Relaxed structures: amorphous Hf58Al22Zr20 oxide

A learned potential made each cell by melting and quenching, and DFT then relaxed it at 0 K.

A cell of the glass, with its volume free (Al8Hf20O66Zr7), relaxed in r2SCAN+rVV10:
101
Lattice="10.5727 0 0 0 10.5727 0 0 0 10.5727" pbc="T T T"
O 6.466 7.669 0.442
O 3.996 3.116 0.602
Hf 8.452 7.474 0.626
Hf 5.091 1.341 0.655
O 10.206 8.616 0.983
Al 1.477 8.95 1.006
O 9.616 0.965 1.057
O 1.324 5.138 1.113
Al 0.341 2.184 1.214
Hf 7.34 4.105 1.224
Hf 4.597 7.155 1.204
O 8.791 5.596 1.337
O 5.753 5.273 1.528
O 6.937 1.809 1.924
O 1.851 2.111 2.127
O 9.57 3.18 2.085
Hf 2.882 3.946 2.132
O 2.899 8.325 2.073
O 1.106 10.13 2.286
O 4.427 0.809 2.528
Al 8.636 1.627 2.544
O 8.177 8.333 2.461
Zr 10.397 5.211 2.596
O 3.548 5.866 2.754
O 5.296 7.61 3.1
Hf 10.077 9.115 3.207
O 4.452 3.451 3.343
O 7.155 4.172 3.264
O 0.084 7.096 3.365
Hf 2.5 0.338 3.518
O 9.327 0.399 3.578
O 1.367 4.234 3.6
Hf 5.776 1.895 3.717
Zr 5.427 5.316 3.692
Hf 3.286 7.714 4.018
Hf 6.962 8.356 4.126
O 7.778 2.109 4.29
O 9.53 5.238 4.471
O 6.467 10.439 4.454
O 1.083 9.414 4.589
O 7.004 6.367 4.692
O 3.683 9.592 4.749
O 1.908 1.522 4.895
O 8.693 8.995 4.969
O 1.91 6.859 5.125
Al 0.163 6.415 5.21
O 4.693 1.537 5.336
Zr 8.089 4.041 5.27
O 4.3 6.342 5.332
Zr 1.227 3.311 5.44
Hf 8.327 0.442 5.464
O 5.928 4.19 5.529
O 9.842 3.011 5.747
O 5.875 8.307 5.852
O 3.023 4.017 6.141
Hf 5.183 10.217 6.256
O 0.764 5.172 6.414
O 10.248 7.654 6.373
O 10.093 0.461 6.476
Hf 6.012 6.398 6.596
Hf 0.873 9.47 6.583
O 7.919 2.159 6.775
Zr 4.684 3.047 6.768
Hf 2.62 5.957 6.858
O 7.925 5.482 6.971
O 7.155 10.297 7.189
Al 9.703 2.102 7.378
O 2.253 7.952 7.496
O 2.204 0.067 7.704
O 5.146 1.208 7.683
O 0.942 2.564 7.651
Zr 8.896 7.887 7.845
O 4.557 5.597 7.869
O 4.626 9.213 7.963
O 6.192 3.524 8.067
O 6.855 7.517 8.101
O 10.347 9.211 8.337
Hf 6.955 1.604 8.506
O 3.609 3.116 8.629
O 9.408 3.771 8.572
Al 8.255 5.077 8.668
Al 0.557 3.898 8.791
O 1.631 5.273 8.799
O 9.053 1.181 8.877
Hf 2.87 9.117 9.021
Zr 2.35 1.614 9.088
O 9.204 6.522 9.269
Hf 6.099 8.934 9.365
Hf 5.011 4.336 9.641
O 8.262 8.975 9.733
O 7.035 5.1 9.931
O 6.387 0.24 10.042
Hf 9.808 10.292 10.006
O 3.696 0.514 10.061
O 0.924 2.742 10.19
O 1.322 10.278 10.208
Al 2.005 6.029 10.309
O 1.836 7.753 10.284
O 4.333 8.568 10.347
O 6.341 2.778 10.36
O 3.738 5.766 10.527

A cell of the glass, with its volume free (Al8Hf21O68Zr7), relaxed in r2SCAN+rVV10:
104
Lattice="10.7138 0 0 0 10.7138 0 0 0 10.7138" pbc="T T T"
O 1.403 10.138 0.009
O 4.893 9.106 0.226
Hf 4.259 7.006 0.293
Hf 7.734 7.895 0.294
O 8.681 9.864 0.446
O 1.727 3.683 0.759
Hf 1.342 1.511 0.929
Al 1.494 8.663 0.917
O 8.726 6.19 1.034
O 3.307 1.177 1.112
O 5.033 3.389 1.275
O 3.551 5.326 1.508
O 8.567 1.677 1.703
Hf 6.644 2.256 1.824
O 7.255 4.393 1.761
O 0.004 8.337 1.846
O 3.019 8.389 1.786
Hf 4.196 10.314 1.826
O 5.924 0.47 1.94
O 0.476 5.758 1.89
O 0.007 0.31 2.014
O 5.214 6.95 2.146
Al 9.424 9.7 2.097
O 7.761 8.484 2.239
O 0.978 2.489 2.699
Zr 1.878 4.454 2.699
Al 8.495 5.326 2.744
Zr 5.277 4.87 2.767
Al 0.327 7.1 3.177
Hf 9.879 1.741 3.294
O 9.405 3.867 3.423
O 2.679 10.306 3.36
Hf 6.34 7.878 3.504
O 6.302 3.014 3.68
O 9.437 6.577 3.727
O 4.941 9.388 3.723
O 9.012 10.461 3.69
O 7.011 5.942 3.785
O 1.984 6.433 3.76
O 3.734 4.251 3.919
Hf 3.113 8.137 3.88
O 0.901 8.508 4.397
O 1.26 4.107 4.722
O 4.622 7.095 4.816
O 6.5 0.538 4.999
O 7.513 8.503 5.022
Al 7.947 10.203 5.039
Hf 1.625 10.612 5.015
O 0.279 1.343 5.08
Al 6.968 2.277 5.106
O 8.729 2.083 5.229
Hf 10.064 4.06 5.41
Zr 8.462 6.714 5.615
O 3.046 9.054 5.74
Hf 4.753 10.436 5.714
Zr 2.935 4.687 5.806
O 3.151 0.972 5.879
O 10.544 5.97 5.941
O 8.183 4.744 5.959
Zr 0.841 7.714 6.369
O 6.371 2.957 6.567
O 4.834 5.053 6.604
O 0.561 9.866 6.642
O 8.487 10.369 6.691
Al 6.601 4.744 6.917
O 2.602 6.452 6.884
O 6.761 6.602 6.894
Hf 4.778 7.114 6.884
O 9.508 7.878 6.921
Hf 9.924 1.128 6.965
O 5.476 9.062 6.959
O 10.372 3.21 7.168
O 2.471 3.496 7.272
O 5.183 0.807 7.483
O 1.091 1.26 7.891
Hf 3.27 1.745 7.923
O 1.351 8.096 8.299
Hf 8.688 9.022 8.269
O 8.574 1.853 8.365
Hf 6.525 2.207 8.477
O 6.914 4.345 8.618
Hf 1.285 10.071 8.71
O 3.246 10.495 8.701
Al 2.389 6.636 8.847
O 4.09 7.696 8.817
O 9.906 10.461 8.891
Zr 0.556 3.376 8.963
O 1.027 5.394 9.049
Zr 5.256 9.764 8.957
O 4.657 2.718 9.143
O 6.994 8.539 9.168
O 6.766 0.359 9.489
O 2.281 2.36 9.666
O 3.611 5.478 9.674
O 9.407 7.62 9.769
O 9.613 4.499 10.006
Hf 8.716 1.021 10.339
O 10.506 1.977 10.349
O 7.266 2.648 10.503
Hf 7.633 4.703 10.451
Hf 3.588 3.722 10.623
O 6.3 6.394 10.614
O 1.822 7.249 10.598
Hf 10.617 6.167 10.663

A cell of the glass, with its volume free (Al8Hf20O66Zr7), relaxed in r2SCAN+rVV10:
101
Lattice="10.5844 0 0 0 10.5844 0 0 0 10.5844" pbc="T T T"
O 0.553 7.122 0.134
O 2.686 0.169 0.369
O 6.394 1.229 0.614
O 10.289 4.333 0.691
Hf 4.41 1.428 0.767
O 2.621 4.837 0.779
Al 10.038 8.314 0.897
Hf 1.448 3.227 1.007
O 4.998 3.598 1.117
O 8.249 8.021 1.067
Zr 6.882 9.763 1.139
O 0.534 1.26 1.152
Hf 2.196 6.706 1.223
Al 9.348 1.469 1.475
O 2.827 8.615 1.494
O 4.838 9.959 1.527
O 7.188 5.626 1.642
O 8.441 0.082 1.918
O 4.446 6.673 1.991
O 0.293 9.108 2.235
Hf 1.843 10.52 2.321
O 3.446 1.509 2.596
Hf 9.883 4.647 2.622
Hf 5.351 4.943 2.555
O 9.87 6.726 2.625
O 8.974 2.719 2.651
O 1.071 3.989 2.889
Hf 4.264 8.459 3.03
O 6.51 8.76 3.037
Zr 7.89 7.218 3.052
O 1.995 6.738 3.277
O 0.912 0.889 3.74
O 6.121 3.508 3.711
O 6.161 1.079 4.044
O 3.758 4.35 4.001
O 6.531 6.124 4.006
Zr 0.479 8.088 3.996
O 2.361 9.267 3.955
Hf 4.429 2.352 4.278
Hf 7.738 2.56 4.254
O 8.892 4.594 4.345
O 8.668 8.333 4.614
O 4.768 9.578 4.65
O 4.183 7.003 4.787
Hf 2.401 5.66 4.961
O 0.324 6.392 5.128
Hf 6.763 9.95 5.052
O 8.31 0.845 5.264
Al 5.803 6.503 5.509
Hf 1.423 0.426 5.554
O 3.045 1.747 5.58
O 0.218 9.255 5.677
O 1.265 4.296 5.977
Hf 9.807 4.902 6.106
O 5.308 2.492 6.215
O 7.963 3.345 6.167
O 6.167 8.071 6.243
O 0.258 1.879 6.272
Al 9.345 8.315 6.333
Hf 3.95 8.53 6.275
O 5.592 5.275 6.635
O 2.463 7.072 6.633
O 8.747 6.515 6.682
O 2.923 10.112 6.696
O 5.771 10.477 6.851
Hf 8.99 1.601 7.012
O 8.228 9.518 7.125
Zr 4.19 1.161 7.439
Hf 6.253 3.686 7.491
Hf 1.327 3.26 7.758
O 9.768 3.487 7.835
O 10.219 8.131 8.042
O 2.203 1.461 8.145
O 0.235 5.694 8.151
O 4.492 8.319 8.196
O 10.012 0.462 8.334
O 7.409 2.083 8.29
Hf 6.372 9.056 8.268
O 2.668 4.612 8.397
Al 9.257 6.566 8.421
Zr 1.634 7.139 8.526
O 4.823 2.815 8.689
Al 9.192 9.491 8.805
O 7.927 7.698 8.953
O 1.987 9.175 9.095
O 4.738 0.104 9.312
O 5.792 5.187 9.389
O 8.548 5.262 9.481
Zr 1.071 0.443 9.637
O 7.633 10.217 9.595
O 0.645 2.814 9.664
Al 9.597 3.736 9.711
Al 7.458 1.397 9.851
Hf 3.993 4.345 9.852
O 3.149 6.949 9.971
Hf 3.786 9.032 10.157
O 5.86 8.274 10.336
O 10.151 9.625 10.314
Zr 6.999 6.432 10.356
O 8.814 2.263 10.52
O 3.024 2.578 10.486

A cell of the glass, with its volume free (Al6Hf20O63Zr7), relaxed in r2SCAN+rVV10:
96
Lattice="10.5541 0 0 0 10.5541 0 0 0 10.5541" pbc="T T T"
Al 6.444 3.362 0.194
Hf 8.877 8.548 0.515
O 7.614 4.598 0.864
O 2.619 10.02 0.998
O 7.599 2.205 1.1
O 1.765 2.492 1.091
Al 9.042 3.38 1.252
O 4.531 5.861 1.332
Zr 3.393 1.296 1.411
O 2.379 7.596 1.377
Zr 0.771 6.008 1.464
O 10.538 9.465 1.469
O 5.2 3.172 1.59
Hf 6.88 6.273 1.69
O 7.936 9.722 1.921
O 5.739 7.959 2.017
O 10.173 4.52 2.107
O 9.971 2.11 2.162
O 8.688 7.05 2.168
Al 4.011 7.439 2.248
O 5.227 0.637 2.48
O 2.15 4.737 2.455
Hf 1.637 9.153 2.688
Zr 9.453 0.318 2.831
Hf 6.548 2.162 2.813
Hf 4.136 4.553 3.038
O 1.461 0.619 3.115
Zr 1.092 3.075 3.148
Hf 6.216 9.553 3.148
O 3.183 2.593 3.23
O 0.716 7.177 3.248
O 3.827 9.026 3.173
O 6.137 5.494 3.429
O 3.531 6.457 3.674
O 7.552 0.632 3.923
O 7.915 3.14 3.989
O 5.403 3.244 4.124
Hf 9.345 7.521 4.058
O 10.161 9.483 4.157
O 7.548 8.351 4.403
O 10.034 1.503 4.689
O 8.552 5.724 4.662
O 1.914 8.885 4.79
O 0.895 4.713 4.855
Al 3.793 9.259 4.948
Hf 2.03 6.766 5.04
Hf 6.897 4.523 5.085
O 5.545 9.709 5.103
Hf 1.165 0.371 5.192
Zr 3.934 2.253 5.223
O 3.275 0.339 5.349
O 1.797 2.407 5.438
O 3.554 4.337 5.424
Al 9.892 5.015 5.632
Zr 8.336 1.824 5.74
O 10.409 6.915 5.768
O 3.761 7.784 5.923
Hf 7.132 9.05 6.243
O 6.334 2.613 6.279
O 8.623 3.869 6.282
O 8.396 10.473 6.645
Hf 2.025 4.102 6.876
O 6.323 5.283 7.048
O 1.941 6.354 7.018
O 1.105 0.314 7.124
O 8.379 7.717 7.236
O 3.836 2.232 7.302
O 0.069 4.741 7.369
O 5.865 8.391 7.632
O 9.407 1.898 7.66
Hf 10.311 6.865 7.825
Zr 5.338 3.632 7.886
Hf 3.82 7.792 7.909
O 3.537 4.708 8.113
Hf 9.968 0.026 8.306
O 0.357 8.665 8.327
Hf 8.975 3.704 8.424
Hf 2.613 0.994 8.503
Hf 6.963 6.789 8.476
O 1.585 2.825 8.57
O 3.135 9.537 8.614
O 8.754 5.738 8.695
O 7.128 3.15 9.016
O 5.024 6.681 9.145
O 2.577 7.192 9.406
O 0.952 0.31 9.638
O 8.71 9.822 9.614
O 5.111 4.111 9.866
O 3.793 1.462 10.05
Hf 3.616 5.49 10.024
Hf 1.626 8.852 10.115
Al 1.117 3.252 10.214
O 9.894 3.326 10.198
O 1.661 4.932 10.418
O 7.365 7.301 10.418
O 0.003 7.343 10.522
